Relaxed point defects in Pd15InBi4 (P4/mmm)

Each is one defect in a periodic cell, named by the atoms that it adds and removes. Nearby atoms may have rearranged, and its site needn't be the most stable one. Unless it was free, the lattice is the bulk crystal's, which may come from another functional.

One interstitial C atom (Bi20CIn5Pd75), relaxed in r2SCAN with the lattice free:
101
Lattice="8.1692 -4.0846 0 4.0846 8.1692 0 0 0 20.4804" pbc="T T T"
Pd 4.087 -2.043 1.949
Pd 8.17 -2.049 1.949
Pd 2.039 0 1.949
Pd 6.127 -0.005 1.94
Pd 4.083 2.043 1.94
Pd 8.175 2.039 1.94
Pd 2.045 4.084 1.949
Pd 6.131 4.087 1.94
Pd 10.219 4.083 1.949
Pd 4.088 6.132 1.949
Bi 6.129 2.041 3.928
Bi 6.132 -2.049 3.956
Pd 4.081 0.008 4.024
Pd 8.162 -0.007 4.024
Bi 2.039 2.038 3.956
Bi 10.219 2.044 3.956
Pd 4.096 4.09 4.024
Pd 8.177 4.074 4.024
Bi 6.126 6.131 3.956
Pd 0.002 -0.001 4.07
Pd 4.087 -2.043 6.018
Pd 6.101 0.021 6.034
Pd 8.15 2.013 6.034
Pd 4.108 2.07 6.034
Pd 2.045 4.084 6.018
Pd 6.158 4.062 6.034
Pd 8.149 -2.033 6.067
Pd 2.054 0.021 6.067
Pd 10.204 4.062 6.067
Pd 4.109 6.116 6.067
Bi 6.064 -2.013 8.102
Pd 0.002 -0.001 8.141
Pd 4.067 0.045 8.102
Pd 8.126 -0.021 8.102
Bi 10.183 1.977 8.102
Bi 2.075 2.106 8.102
Pd 8.191 4.038 8.102
Pd 4.132 4.104 8.102
Bi 6.194 6.095 8.102
Bi 6.129 2.041 8.155
Pd 4.087 -2.043 10.234
Pd 8.142 -2.013 10.234
C 0.002 -0.001 10.234
Pd 2.075 0.028 10.234
Pd 6.056 0.006 10.234
Pd 8.165 1.968 10.234
Pd 4.094 2.115 10.234
Pd 2.045 4.084 10.234
Pd 6.203 4.077 10.234
Pd 10.184 4.054 10.234
Pd 4.116 6.096 10.234
Pd 0.002 -0.001 12.326
Bi 6.129 2.041 12.313
Bi 6.064 -2.013 12.365
Pd 4.067 0.045 12.365
Pd 8.126 -0.021 12.365
Bi 10.183 1.977 12.365
Bi 2.075 2.106 12.365
Pd 8.191 4.038 12.365
Pd 4.132 4.104 12.365
Bi 6.194 6.095 12.365
Pd 4.087 -2.043 14.449
Pd 8.149 -2.033 14.4
Pd 2.054 0.021 14.4
Pd 6.101 0.021 14.433
Pd 8.15 2.013 14.433
Pd 4.108 2.07 14.433
Pd 2.045 4.084 14.449
Pd 6.158 4.062 14.433
Pd 10.204 4.062 14.4
Pd 4.109 6.116 14.4
Pd 0.002 -0.001 16.397
Pd 4.081 0.008 16.443
Pd 8.162 -0.007 16.443
Pd 4.096 4.09 16.443
Pd 8.177 4.074 16.443
Bi 6.132 -2.049 16.511
Bi 2.039 2.038 16.511
Bi 6.129 2.041 16.539
Bi 10.219 2.044 16.511
Bi 6.126 6.131 16.511
Pd 4.087 -2.043 18.518
Pd 8.17 -2.049 18.518
Pd 2.039 0 18.518
Pd 6.127 -0.005 18.527
Pd 4.083 2.043 18.527
Pd 8.175 2.039 18.527
Pd 2.045 4.084 18.518
Pd 6.131 4.087 18.527
Pd 10.219 4.083 18.518
Pd 4.088 6.132 18.518
In 6.128 -2.047 20.474
Pd 0.002 -0.001 20.474
Pd 4.082 -0.003 20.474
Pd 8.173 -0.006 20.474
In 2.041 2.043 20.474
In 6.129 2.041 20.474
In 10.218 2.04 20.474
Pd 4.085 4.089 20.474
Pd 8.177 4.086 20.474
In 6.131 6.13 20.474

One interstitial N atom (Bi20In5NPd75), relaxed in r2SCAN with the lattice free:
101
Lattice="8.1702 -4.0851 0 4.0851 8.1702 0 0 0 20.4691" pbc="T T T"
Pd 4.087 -2.043 1.946
Pd 8.171 -2.048 1.949
Pd 2.04 0.001 1.949
Pd 6.126 -0.004 1.941
Pd 4.084 2.046 1.941
Pd 8.176 2.037 1.941
Pd 2.045 4.084 1.946
Pd 6.134 4.087 1.941
Pd 10.22 4.082 1.949
Pd 4.089 6.131 1.949
Bi 6.13 2.042 3.926
Bi 6.134 -2.048 3.954
Pd 4.083 0.007 4.026
Pd 8.165 -0.005 4.026
Bi 2.04 2.038 3.954
Bi 10.22 2.045 3.954
Pd 4.095 4.089 4.026
Pd 8.177 4.077 4.026
Bi 6.126 6.132 3.954
Pd 0.002 -0.001 4.066
Pd 4.087 -2.043 6.022
Pd 6.104 0.018 6.036
Pd 8.154 2.016 6.036
Pd 4.106 2.067 6.036
Pd 2.045 4.084 6.022
Pd 6.156 4.065 6.036
Pd 8.155 -2.029 6.06
Pd 2.06 0.017 6.06
Pd 10.2 4.066 6.06
Pd 4.105 6.112 6.06
Bi 6.075 -2.023 8.105
Pd 0.002 -0.001 8.082
Pd 4.075 0.041 8.094
Pd 8.131 -0.014 8.094
Bi 6.13 2.042 8.149
Bi 10.194 1.986 8.105
Bi 2.066 2.097 8.105
Pd 8.185 4.043 8.094
Pd 4.129 4.097 8.094
Bi 6.185 6.106 8.105
Pd 4.087 -2.043 10.228
Pd 8.14 -1.957 10.228
N 0.002 -0.001 10.228
Pd 2.132 0.031 10.228
Pd 6.054 0.01 10.228
Pd 8.162 1.965 10.228
Pd 4.098 2.118 10.228
Pd 2.045 4.084 10.228
Pd 6.206 4.074 10.228
Pd 10.128 4.052 10.228
Pd 4.12 6.04 10.228
Bi 6.13 2.042 12.307
Bi 6.075 -2.023 12.351
Pd 0.002 -0.001 12.374
Pd 4.075 0.041 12.362
Pd 8.131 -0.014 12.362
Bi 10.194 1.986 12.351
Bi 2.066 2.097 12.351
Pd 8.185 4.043 12.362
Pd 4.129 4.097 12.362
Bi 6.185 6.106 12.351
Pd 4.087 -2.043 14.434
Pd 8.155 -2.029 14.396
Pd 2.06 0.017 14.396
Pd 6.104 0.018 14.42
Pd 8.154 2.016 14.42
Pd 4.106 2.067 14.42
Pd 2.045 4.084 14.434
Pd 6.156 4.065 14.42
Pd 10.2 4.066 14.396
Pd 4.105 6.112 14.396
Pd 0.002 -0.001 16.39
Pd 4.083 0.007 16.43
Pd 8.165 -0.005 16.43
Pd 4.095 4.089 16.43
Pd 8.177 4.077 16.43
Bi 6.134 -2.048 16.502
Bi 2.04 2.038 16.502
Bi 6.13 2.042 16.529
Bi 10.22 2.045 16.502
Bi 6.126 6.132 16.502
Pd 4.087 -2.043 18.51
Pd 8.171 -2.048 18.507
Pd 2.04 0.001 18.507
Pd 6.126 -0.004 18.515
Pd 4.084 2.046 18.515
Pd 8.176 2.037 18.515
Pd 2.045 4.084 18.51
Pd 6.134 4.087 18.515
Pd 10.22 4.082 18.507
Pd 4.089 6.131 18.507
In 6.127 -2.047 20.463
Pd 0.002 -0.001 20.463
Pd 4.081 0.001 20.463
Pd 8.171 -0.007 20.463
In 2.041 2.045 20.463
In 6.13 2.042 20.463
In 10.219 2.039 20.463
Pd 4.089 4.09 20.463
Pd 8.179 4.082 20.463
In 6.133 6.13 20.463

One interstitial H atom (Bi20HIn5Pd75), relaxed in r2SCAN with the lattice free:
101
Lattice="8.1639 -4.0819 0 4.0819 8.1639 0 0 0 20.3982" pbc="T T T"
In 6.131 -2.072 0.006
Pd 4.099 -0.02 -0.002
Pd 8.184 -0.018 0.019
In 2.073 2.011 0.006
In 6.13 2.035 0.006
In 10.237 2.035 0.006
Pd 4.104 4.066 -0.002
Pd 8.181 4.066 -0.002
Pd 4.104 8.143 -0.002
Pd 8.184 -2.063 1.955
Pd 2.06 -0.021 1.958
Pd 6.139 -0.019 1.955
Pd 4.102 2.023 1.959
Pd 8.183 2.026 1.955
Pd 2.064 4.064 1.955
Pd 6.143 4.067 1.958
Pd 10.225 4.064 1.959
Pd 4.105 6.104 1.958
Pd 8.18 6.105 1.958
Bi 6.142 -2.058 3.962
Bi 2.059 2.022 3.962
Bi 6.144 2.024 3.962
Bi 10.225 2.021 3.962
Bi 6.143 6.105 3.965
Pd 4.101 -0.018 4.056
Pd 8.184 -0.018 4.052
Pd 4.103 4.063 4.056
Pd 8.184 4.065 4.056
Pd 4.101 8.145 4.056
Pd 8.184 -2.059 6.074
Pd 2.061 -0.018 6.076
Pd 6.143 -0.019 6.074
Pd 4.102 2.023 6.074
Pd 8.183 2.023 6.074
Pd 2.061 4.064 6.074
Pd 6.142 4.064 6.076
Pd 10.225 4.064 6.074
Pd 4.101 6.105 6.076
Pd 8.184 6.105 6.076
Bi 6.143 -2.06 8.122
Pd 4.102 -0.019 8.134
Pd 8.184 -0.018 8.131
Bi 2.062 2.023 8.122
Bi 6.141 2.022 8.122
Bi 10.224 2.024 8.122
Pd 4.101 4.064 8.134
Pd 8.183 4.063 8.134
Bi 6.143 6.105 8.124
Pd 4.102 8.146 8.134
Pd 8.185 -2.057 10.191
Pd 2.065 -0.017 10.194
Pd 6.145 -0.019 10.191
Pd 4.102 2.023 10.195
Pd 8.182 2.02 10.191
Pd 2.058 4.065 10.191
Pd 6.138 4.063 10.194
Pd 10.225 4.064 10.195
Pd 4.101 6.109 10.194
Pd 8.185 6.1 10.194
Bi 6.144 -2.058 12.264
Pd 0.023 -0.009 12.255
Pd 4.111 -0.021 12.255
Pd 8.184 -0.018 12.257
Bi 2.059 2.024 12.264
Bi 6.144 2.022 12.264
Bi 10.224 2.022 12.264
Pd 4.092 4.067 12.255
Pd 8.18 4.055 12.255
Bi 6.143 6.105 12.255
Pd 8.191 -2.053 14.321
Pd 2.072 -0.025 14.311
Pd 6.148 -0.026 14.321
Pd 4.102 2.023 14.304
Pd 8.176 2.017 14.321
Pd 2.055 4.071 14.321
Pd 6.131 4.07 14.311
Pd 10.225 4.064 14.304
Pd 4.108 6.116 14.311
Pd 8.177 6.093 14.311
Pd 0.028 -0.004 16.338
Pd 4.116 -0.027 16.338
Pd 8.184 -0.018 16.344
Pd 8.175 4.049 16.338
Pd 4.087 4.072 16.338
Bi 6.124 -2.083 16.407
Bi 2.085 2.005 16.407
Bi 6.118 2.041 16.407
Bi 10.243 2.047 16.407
Bi 6.143 6.105 16.432
Pd 8.182 -2.068 18.444
Pd 2.061 -0.017 18.437
Pd 6.134 -0.017 18.444
Pd 4.102 2.023 18.436
Pd 8.185 2.031 18.444
Pd 2.069 4.062 18.444
Pd 6.142 4.062 18.437
Pd 10.225 4.064 18.436
Pd 4.1 6.105 18.437
Pd 8.185 6.104 18.437
H 8.184 -0.018 18.495
In 6.143 6.105 20.393

One interstitial B atom (BBi20In5Pd75), relaxed in r2SCAN with the lattice free:
101
Lattice="8.1723 -4.0861 0 4.0861 8.1723 0 0 0 20.4619" pbc="T T T"
Pd 4.088 -2.044 1.949
Pd 6.132 -0.005 1.938
Pd 4.085 2.042 1.938
Pd 8.178 2.042 1.938
Pd 2.045 4.085 1.949
Pd 6.132 4.089 1.938
Pd 8.174 -2.05 1.95
Pd 2.04 0 1.95
Pd 10.223 4.084 1.95
Pd 4.089 6.134 1.95
Bi 6.132 2.042 3.933
Bi 6.132 -2.048 3.955
Pd 4.086 0.009 4.028
Pd 8.165 -0.003 4.028
Bi 2.042 2.042 3.955
Bi 10.221 2.043 3.955
Pd 4.098 4.087 4.028
Pd 8.177 4.075 4.028
Bi 6.131 6.132 3.955
Pd 0.002 -0.001 4.07
Pd 4.088 -2.044 6.029
Pd 6.107 0.017 6.041
Pd 8.157 2.017 6.041
Pd 4.107 2.067 6.041
Pd 2.045 4.085 6.029
Pd 6.156 4.067 6.041
Pd 8.158 -2.031 6.065
Pd 2.058 0.016 6.065
Pd 10.205 4.069 6.065
Pd 4.105 6.115 6.065
Bi 6.077 -2.018 8.097
Pd 0.002 -0.001 8.115
Pd 4.076 0.038 8.112
Pd 8.136 -0.014 8.112
Bi 6.132 2.042 8.136
Bi 10.192 1.988 8.097
Bi 2.071 2.096 8.097
Pd 8.187 4.046 8.112
Pd 4.127 4.098 8.112
Bi 6.186 6.103 8.097
Pd 4.088 -2.044 10.224
Pd 8.14 -1.99 10.224
B 0.002 -0.001 10.224
Pd 2.099 0.034 10.224
Pd 6.064 0.012 10.224
Pd 8.162 1.974 10.224
Pd 4.101 2.11 10.224
Pd 2.045 4.085 10.224
Pd 6.199 4.072 10.224
Pd 10.164 4.05 10.224
Pd 4.123 6.075 10.224
Pd 0.002 -0.001 12.334
Pd 4.076 0.038 12.336
Pd 8.136 -0.014 12.336
Bi 6.132 2.042 12.313
Pd 8.187 4.046 12.336
Pd 4.127 4.098 12.336
Bi 6.077 -2.018 12.351
Bi 10.192 1.988 12.351
Bi 2.071 2.096 12.351
Bi 6.186 6.103 12.351
Pd 4.089 -2.044 14.42
Pd 8.158 -2.031 14.384
Pd 2.058 0.016 14.384
Pd 6.107 0.017 14.408
Pd 8.157 2.017 14.408
Pd 4.107 2.067 14.408
Pd 2.045 4.085 14.42
Pd 6.156 4.067 14.408
Pd 10.205 4.069 14.384
Pd 4.105 6.115 14.384
Pd 0.002 -0.001 16.378
Pd 4.086 0.009 16.42
Pd 8.165 -0.003 16.42
Pd 4.098 4.087 16.42
Pd 8.177 4.075 16.42
Bi 6.132 -2.048 16.494
Bi 2.042 2.042 16.494
Bi 6.132 2.042 16.516
Bi 10.221 2.043 16.494
Bi 6.131 6.132 16.494
Pd 4.089 -2.044 18.499
Pd 8.174 -2.05 18.498
Pd 2.04 0 18.498
Pd 6.132 -0.005 18.51
Pd 4.085 2.042 18.51
Pd 8.178 2.042 18.51
Pd 2.045 4.085 18.499
Pd 6.132 4.089 18.51
Pd 10.223 4.084 18.498
Pd 4.089 6.134 18.498
In 6.13 -2.047 20.455
Pd 0.002 -0.001 20.455
Pd 4.083 -0.005 20.455
Pd 8.179 -0.007 20.455
In 2.042 2.043 20.455
In 6.132 2.042 20.455
In 10.221 2.041 20.455
Pd 4.084 4.091 20.455
Pd 8.181 4.089 20.455
In 6.133 6.132 20.455

One interstitial O atom (Bi20In5OPd75), relaxed in r2SCAN with the lattice free:
101
Lattice="8.1742 -4.0819 0.0152 4.0957 8.1812 -0.0071 0.0234 -0.0294 20.4576" pbc="T T T"
Pd 2.053 -0.009 1.939
Pd 4.101 2.037 1.932
Pd 2.059 4.081 1.939
Pd 6.152 4.083 1.938
Pd 10.243 4.089 1.945
Pd 4.111 6.133 1.933
Pd 8.196 6.129 1.94
Pd 8.185 -2.051 1.955
Pd 6.144 -0.008 1.95
Pd 8.193 2.041 1.957
Bi 2.056 2.031 3.934
Bi 6.138 2.039 3.939
Bi 10.243 2.052 3.946
Bi 6.15 6.134 3.935
Bi 6.14 -2.05 3.962
Pd 0.007 -0.002 4.049
Pd 4.089 -0.009 4.031
Pd 8.186 -0.017 4.043
Pd 4.108 4.092 4.009
Pd 8.196 4.102 4.034
Pd 6.122 -0.026 6.046
Pd 4.126 2.031 6.039
Pd 8.178 2.055 5.993
Pd 2.095 4.066 6.005
Pd 6.12 4.1 6.017
Pd 8.191 -2.037 6.084
Pd 2.056 0.002 6.072
Pd 10.215 4.105 6.082
Pd 8.172 6.139 6.057
Pd 4.115 6.15 6.058
Pd 8.19 0.09 8.005
Bi 10.234 2.001 8.048
Pd 8.066 4.069 8.043
Pd 8.175 -4.067 8.132
Bi 6.129 -2.063 8.149
Pd 4.104 -0.013 8.133
Bi 6.134 2.02 8.12
Bi 2.116 2.056 8.077
Pd 4.142 4.099 8.109
Bi 6.14 6.163 8.147
Pd 8.386 -1.763 9.994
Pd 9.983 3.833 9.991
Pd 2.094 0.033 10.206
Pd 8.051 1.9 10.22
Pd 4.103 2.067 10.203
Pd 6.17 4.058 10.225
Pd 2.155 4.238 10.2
Pd 4.195 6.141 10.223
Pd 8.177 6.091 10.232
Pd 6.077 -0.084 10.251
O 7.308 -3.215 11.118
Pd 4.028 0.012 12.323
Pd 8.18 -0.042 12.303
Bi 2.044 2.05 12.288
Bi 6.137 2.01 12.309
Bi 10.269 2.034 12.328
Pd 8.248 4.035 12.285
Pd 4.134 4.079 12.309
Bi 6.226 6.038 12.331
Bi 6.066 -1.989 12.399
Pd 4.351 7.945 12.536
Pd 8.181 -2.071 14.352
Pd 6.15 0.021 14.406
Pd 4.114 2.032 14.36
Pd 8.235 2.003 14.374
Pd 2.073 4.041 14.355
Pd 6.197 4.004 14.375
Pd 10.27 4.071 14.35
Pd 8.193 6.086 14.425
Pd 2.145 -0.021 14.507
Pd 4.151 6.014 14.48
Pd 4.169 -0.026 16.438
Pd 8.22 -0.04 16.404
Pd 4.134 4.004 16.425
Pd 8.23 4.034 16.415
Pd 12.282 4.073 16.393
Bi 6.171 -2.081 16.508
Bi 2.08 2.012 16.49
Bi 6.181 2.012 16.515
Bi 10.257 2.006 16.49
Bi 6.178 6.084 16.504
Pd 8.221 -2.082 18.504
Pd 2.084 -0.046 18.48
Pd 6.181 -0.039 18.515
Pd 4.123 2.003 18.516
Pd 8.22 2.006 18.51
Pd 6.18 4.049 18.513
Pd 10.269 4.049 18.502
Pd 2.082 4.055 18.495
Pd 4.132 6.092 18.479
Pd 8.226 6.089 18.502
In 2.079 2.005 20.445
Pd 4.126 4.059 20.447
In 6.177 6.1 20.442
Pd 4.137 8.139 20.432
In 6.172 -2.083 20.456
Pd 4.123 -0.043 20.451
Pd 8.216 -0.037 20.464
In 6.174 2.005 20.454
In 10.263 2.012 20.457
Pd 8.225 4.051 20.457

One interstitial F atom (Bi20FIn5Pd75), relaxed in r2SCAN with the lattice free:
101
Lattice="8.1743 -4.0798 0.0069 4.0973 8.1799 -0.0071 0.0066 -0.0212 20.5098" pbc="T T T"
Pd 4.094 -2.04 1.908
Pd 8.167 -2.038 1.939
Pd 2.03 0.002 1.915
Pd 10.219 0.015 1.929
Pd 4.086 2.056 1.921
Pd 8.183 2.053 1.94
Pd 6.132 4.095 1.905
Pd 10.234 4.085 1.922
Pd 4.093 6.137 1.918
Pd 6.132 0.007 1.953
Bi 6.14 -2.056 3.939
Bi 2.045 2.042 3.929
Bi 6.147 2.063 3.905
Bi 6.135 6.117 3.907
Pd 8.173 -4.081 4.043
Pd 4.035 -0.014 3.978
Pd 8.219 -0.011 4.04
Bi 10.234 2.058 3.952
Pd 4.081 4.104 4.013
Pd 8.186 4.148 3.993
Pd 6.063 -0.021 5.875
Pd 8.165 2.145 5.929
Pd 2.076 -0.068 6.016
Pd 4.138 2.061 5.991
Pd 8.204 -2.05 6.094
Pd 10.214 -0.011 6.095
Pd 6.119 4.139 6.058
Pd 10.241 4.103 6.087
Pd 4.074 6.136 6.055
Pd 8.213 6.106 6.077
Pd 7.892 0.225 7.83
Bi 2.204 1.906 7.989
Pd 0.043 -0.012 8.107
Pd 4.247 -0.046 8.084
Bi 10.182 2.01 8.123
Bi 6.063 2.144 8.134
Pd 4.057 4.14 8.144
Pd 8.174 4.069 8.12
Bi 6.188 6.145 8.128
Bi 6.208 -2.106 8.202
F 9.025 -0.868 9.429
Pd 2.21 0.068 10.157
Pd 8.049 2.001 10.227
Pd 4.131 2.1 10.224
Pd 10.1 3.84 10.242
Pd 6.118 4.128 10.23
Pd 8.215 6.072 10.235
Pd 4.303 6.335 10.237
Pd 6.088 -0.068 10.267
Pd 7.978 -2.528 10.508
Pd 2.418 4.424 10.478
Pd 4.077 0.002 12.336
Pd 8.194 -0.03 12.341
Bi 6.149 1.996 12.319
Bi 2.048 2.053 12.279
Bi 6.171 6.148 12.345
Bi 6.081 -2.064 12.382
Pd 8.15 4.063 12.356
Bi 10.205 2.077 12.466
Pd 4.249 4.086 12.452
Pd 4.092 8.016 12.534
Pd 8.174 -2.065 14.39
Pd 2.077 0.019 14.43
Pd 6.132 -0.026 14.399
Pd 4.12 2.017 14.41
Pd 8.169 2.005 14.424
Pd 2.069 4.032 14.383
Pd 8.165 6.134 14.427
Pd 6.184 4.057 14.463
Pd 10.183 4.103 14.475
Pd 4.11 6.074 14.51
Pd 8.184 -4.086 16.442
Pd 8.186 -0.026 16.428
Pd 4.091 4.039 16.449
Bi 6.14 -2.053 16.541
Pd 4.106 -0.016 16.452
Bi 2.053 2.023 16.514
Bi 6.136 2.021 16.538
Bi 10.22 2.018 16.536
Pd 8.184 4.067 16.473
Bi 6.158 6.118 16.53
Pd 8.186 -2.058 18.535
Pd 2.052 -0.019 18.531
Pd 6.143 -0.019 18.541
Pd 10.221 -0.018 18.54
Pd 4.094 2.023 18.539
Pd 8.181 2.019 18.54
Pd 6.141 4.071 18.537
Pd 10.235 4.073 18.529
Pd 4.1 6.112 18.512
Pd 8.194 6.118 18.544
In 6.144 -2.062 20.491
Pd 4.098 -0.014 20.49
Pd 8.178 -0.017 20.499
In 2.048 2.024 20.487
In 6.141 2.022 20.488
In 10.232 2.029 20.483
Pd 4.092 4.074 20.475
Pd 8.193 4.064 20.481
Pd 12.276 4.078 20.476
In 6.142 6.12 20.475

One interstitial Cl atom (Bi20ClIn5Pd75), relaxed in r2SCAN with the lattice free:
101
Lattice="8.1428 -4.0714 0 4.0714 8.1428 0 -0.0001 0 20.8964" pbc="T T T"
Pd 8.155 -2.028 1.948
Pd 2.046 0 1.947
Pd 6.114 0.006 1.944
Pd 4.08 2.041 1.944
Pd 8.149 2.04 1.944
Pd 6.115 4.075 1.944
Pd 10.183 4.081 1.948
Pd 4.074 6.109 1.948
Pd 4.079 -2.031 1.961
Pd 2.043 4.076 1.961
Bi 6.119 -2.03 3.977
Pd 0.009 0.005 4.005
Pd 4.095 0.03 4.023
Pd 8.125 0.022 4.024
Bi 2.044 2.037 3.976
Bi 6.114 2.04 3.996
Bi 10.186 2.045 3.977
Pd 4.105 4.06 4.024
Pd 8.132 4.051 4.024
Bi 6.11 6.112 3.976
Pd 4.078 -2.03 5.988
Pd 8.146 -2.022 6.019
Pd 2.052 0.01 6.021
Pd 2.044 4.076 5.989
Pd 10.177 4.072 6.019
Pd 4.083 6.103 6.02
Pd 6.122 0.002 6.097
Pd 4.076 2.033 6.098
Pd 8.154 2.048 6.098
Pd 6.107 4.079 6.1
Pd 0.004 0.005 7.885
Pd 4.045 -0.068 8.007
Pd 8.223 -0.031 8.006
Pd 4.004 4.111 8.008
Pd 8.187 4.151 8.007
Bi 6.089 -1.993 8.277
Bi 6.117 2.04 8.278
Bi 10.147 2.014 8.276
Bi 2.079 2.067 8.271
Bi 6.142 6.075 8.27
Pd 4.072 -2.025 10.435
Pd 7.789 -1.375 10.435
Cl 0.015 -0.002 10.435
Pd 5.553 0.201 10.435
Pd 2.706 0.383 10.435
Pd 7.961 1.47 10.435
Pd 4.288 2.609 10.435
Pd 9.53 3.716 10.435
Pd 6.692 3.874 10.435
Pd 2.052 4.073 10.435
Pd 4.457 5.449 10.435
Bi 6.089 -1.993 12.594
Bi 6.117 2.04 12.593
Bi 10.147 2.014 12.595
Bi 2.079 2.067 12.6
Bi 6.142 6.075 12.601
Pd 4.045 -0.068 12.864
Pd 8.223 -0.031 12.865
Pd 4.004 4.111 12.863
Pd 8.187 4.151 12.864
Pd 0.004 0.005 12.986
Pd 6.121 0.002 14.774
Pd 4.076 2.033 14.773
Pd 8.154 2.048 14.773
Pd 6.107 4.079 14.771
Pd 4.078 -2.03 14.882
Pd 8.146 -2.022 14.851
Pd 2.052 0.01 14.85
Pd 2.044 4.076 14.882
Pd 10.177 4.072 14.852
Pd 4.083 6.104 14.851
Pd 4.095 0.03 16.848
Pd 8.125 0.022 16.847
Pd 4.105 4.06 16.847
Pd 8.132 4.051 16.847
Bi 6.118 -2.03 16.894
Pd 0.008 0.005 16.866
Bi 2.044 2.037 16.895
Bi 6.114 2.04 16.875
Bi 10.186 2.045 16.894
Bi 6.11 6.112 16.895
Pd 4.079 -2.031 18.91
Pd 8.154 -2.028 18.923
Pd 2.046 0 18.924
Pd 6.114 0.006 18.927
Pd 4.08 2.041 18.927
Pd 8.149 2.04 18.927
Pd 2.043 4.076 18.91
Pd 6.115 4.075 18.927
Pd 10.183 4.081 18.922
Pd 4.074 6.109 18.923
In 6.112 -2.028 20.884
Pd 0.006 0.005 20.884
Pd 4.078 0 20.884
Pd 8.155 0.004 20.884
In 2.045 2.043 20.884
In 6.114 2.041 20.884
In 10.183 2.039 20.884
Pd 4.074 4.077 20.884
Pd 8.151 4.081 20.884
In 6.116 6.11 20.884

One interstitial P atom (Bi20In5PPd75), relaxed in r2SCAN with the lattice free:
101
Lattice="8.1758 -4.0964 -0.1203 4.0646 8.1472 0.0521 -0.1884 0.2233 20.6716" pbc="T T T"
Pd 8.195 -2.077 1.838
Pd 2.06 -0.015 1.927
Pd 6.144 -0.033 1.883
Pd 4.096 2.016 1.922
Pd 8.182 1.997 1.874
Pd 10.227 4.039 1.884
Pd 6.138 4.056 1.92
Pd 8.175 6.087 1.939
Pd 2.053 4.06 1.965
Pd 4.091 6.098 1.976
Bi 6.184 -2.093 3.877
Pd 8.211 -0.064 3.939
Bi 6.155 1.997 3.899
Bi 10.237 1.991 3.885
Pd 4.119 -0.033 3.98
Bi 2.067 2.007 3.971
Pd 4.113 4.028 4.016
Pd 8.208 4.002 3.963
Bi 6.14 6.08 3.97
Pd 4.103 8.126 4.099
Pd 6.182 -0.044 5.938
Pd 8.235 -2.113 5.991
Pd 2.122 -0.04 6.024
Pd 8.178 1.948 5.988
Pd 4.12 2.009 6.027
Pd 6.191 3.999 5.995
Pd 10.261 3.967 6.012
Pd 8.222 6.004 5.971
Pd 2.079 4.048 6.058
Pd 4.134 6.041 6.058
Pd 4.216 -0.07 7.928
Bi 6.149 -2.096 8.022
Pd 8.143 -0.083 8.018
Pd 8.219 3.945 8.039
Pd 4.197 4.052 8.049
Bi 10.189 1.914 8.083
Bi 6.253 6.057 8.112
Pd 4.185 8.057 8.129
Bi 6.115 2.002 8.179
Bi 2.121 2.117 8.222
Pd 2.58 0.02 10.146
Pd 10.175 3.911 10.231
Pd 4.009 5.978 10.199
Pd 8.341 5.987 10.183
Pd 9.896 0.105 10.301
Pd 7.977 2.078 10.27
Pd 6.175 4.22 10.264
Pd 7.715 -1.699 10.355
P 0.287 0.17 10.41
Pd 5.687 0.295 10.369
Pd 3.911 2.514 10.431
Bi 9.983 2.183 12.419
Bi 5.931 2.323 12.405
Bi 6.018 6.323 12.421
Pd 7.853 -3.726 12.536
Bi 5.807 -1.719 12.465
Pd 7.869 0.259 12.503
Bi 1.843 2.356 12.529
Pd 8.03 4.276 12.485
Pd 3.828 0.364 12.614
Pd 3.882 4.418 12.577
Pd 7.899 -1.728 14.542
Pd 9.964 0.252 14.527
Pd 7.936 2.293 14.54
Pd 3.861 -1.766 14.565
Pd 1.798 0.284 14.557
Pd 5.871 0.316 14.577
Pd 3.871 2.373 14.612
Pd 5.928 4.33 14.566
Pd 9.939 4.318 14.585
Pd 3.868 6.393 14.588
Pd 7.963 -3.839 16.473
Bi 5.913 -1.787 16.614
Pd 3.849 0.268 16.581
Pd 7.946 0.272 16.566
Bi 9.997 2.286 16.614
Pd 7.925 4.32 16.607
Pd 3.867 4.363 16.623
Bi 1.819 2.292 16.677
Bi 5.911 2.3 16.676
Bi 5.892 6.369 16.683
Pd 3.882 -1.794 18.64
Pd 7.969 -1.812 18.595
Pd 5.916 0.235 18.647
Pd 10.008 0.222 18.604
Pd 9.999 4.306 18.647
Pd 1.836 0.247 18.677
Pd 3.876 2.286 18.679
Pd 7.966 2.271 18.663
Pd 5.912 4.319 18.7
Pd 3.869 6.363 18.73
In 5.942 -1.825 20.576
Pd 3.894 0.223 20.619
Pd 7.98 0.202 20.577
In 10.024 2.242 20.584
In 5.932 2.255 20.622
Pd 7.977 4.295 20.627
Pd -0.182 0.229 20.653
In 1.852 2.265 20.657
Pd 3.886 4.302 20.664
In 5.928 6.34 20.669
